Relaxed structures: BeLa2Sb2Se

In BeLa2Sb2Se, every Se atom was replaced by S or Te. Each began in the structure of BeLa2Sb2Se, and the atoms and the lattice relaxed within its symmetry.

BeLa2Sb2Se (P-6m2), unstable to distortion according to a learned potential, relaxed in r2SCAN:
{"group": "P-6m2", "cell": {"a": 4.633, "c": 11.739}, "sites": [["Be", "1f", "2/3", "1/3", 0.5], ["La", "2h", "1/3", "2/3", 0.1693], ["Sb", "2i", "2/3", "1/3", 0.3076], ["Se", "1a", 0, 0, 0]]}

BeLa2Sb2Se (P-6m2), unstable to distortion according to a learned potential, relaxed in PBE:
{"group": "P-6m2", "cell": {"a": 4.631, "c": 11.779}, "sites": [["Be", "1f", "2/3", "1/3", 0.5], ["La", "2h", "1/3", "2/3", 0.1685], ["Sb", "2i", "2/3", "1/3", 0.3075], ["Se", "1a", 0, 0, 0]]}

BeLa2Sb2Se (P-6m2), unstable to distortion according to a learned potential, relaxed in r2SCAN+rVV10:
{"group": "P-6m2", "cell": {"a": 4.595, "c": 11.732}, "sites": [["Be", "1f", "2/3", "1/3", 0.5], ["La", "2h", "1/3", "2/3", 0.1682], ["Sb", "2i", "2/3", "1/3", 0.3078], ["Se", "1a", 0, 0, 0]]}

BeLa2Sb2S (P-6m2), unstable to distortion according to a learned potential, relaxed in PBE:
{"group": "P-6m2", "cell": {"a": 4.535, "c": 11.74}, "sites": [["Be", "1f", "2/3", "1/3", 0.5], ["La", "2h", "1/3", "2/3", 0.1611], ["S", "1a", 0, 0, 0], ["Sb", "2i", "2/3", "1/3", 0.3071]]}

BeLa2Sb2S (P-6m2), unstable to distortion according to a learned potential, relaxed in r2SCAN+rVV10:
{"group": "P-6m2", "cell": {"a": 4.509, "c": 11.679}, "sites": [["Be", "1f", "2/3", "1/3", 0.5], ["La", "2h", "1/3", "2/3", 0.1612], ["S", "1a", 0, 0, 0], ["Sb", "2i", "2/3", "1/3", 0.3071]]}

BeLa2Sb2Te (P-6m2), unstable to distortion according to a learned potential, relaxed in PBE:
{"group": "P-6m2", "cell": {"a": 4.789, "c": 11.811}, "sites": [["Be", "1f", "2/3", "1/3", 0.5], ["La", "2h", "1/3", "2/3", 0.1801], ["Sb", "2i", "2/3", "1/3", 0.3076], ["Te", "1a", 0, 0, 0]]}

BeLa2Sb2Te (P-6m2), unstable to distortion according to a learned potential, relaxed in r2SCAN+rVV10:
{"group": "P-6m2", "cell": {"a": 4.747, "c": 11.794}, "sites": [["Be", "1f", "2/3", "1/3", 0.5], ["La", "2h", "1/3", "2/3", 0.1799], ["Sb", "2i", "2/3", "1/3", 0.3084], ["Te", "1a", 0, 0, 0]]}

BeLa2Sb2S (P-6m2), held on the lattice of BeLa2Sb2Se, relaxed in r2SCAN:
{"group": "P-6m2", "cell": {"a": 4.633, "c": 11.739}, "sites": [["Be", "1f", "2/3", "1/3", 0.5], ["La", "2h", "1/3", "2/3", 0.1646], ["S", "1a", 0, 0, 0], ["Sb", "2i", "2/3", "1/3", 0.3062]]}

BeLa2Sb2S (P-6m2), held on the lattice of BeLa2Sb2Se, relaxed in PBE:
{"group": "P-6m2", "cell": {"a": 4.631, "c": 11.779}, "sites": [["Be", "1f", "2/3", "1/3", 0.5], ["La", "2h", "1/3", "2/3", 0.1635], ["S", "1a", 0, 0, 0], ["Sb", "2i", "2/3", "1/3", 0.3061]]}

BeLa2Sb2S (P-6m2), held on the lattice of BeLa2Sb2Se, relaxed in r2SCAN+rVV10:
{"group": "P-6m2", "cell": {"a": 4.595, "c": 11.732}, "sites": [["Be", "1f", "2/3", "1/3", 0.5], ["La", "2h", "1/3", "2/3", 0.1633], ["S", "1a", 0, 0, 0], ["Sb", "2i", "2/3", "1/3", 0.3062]]}
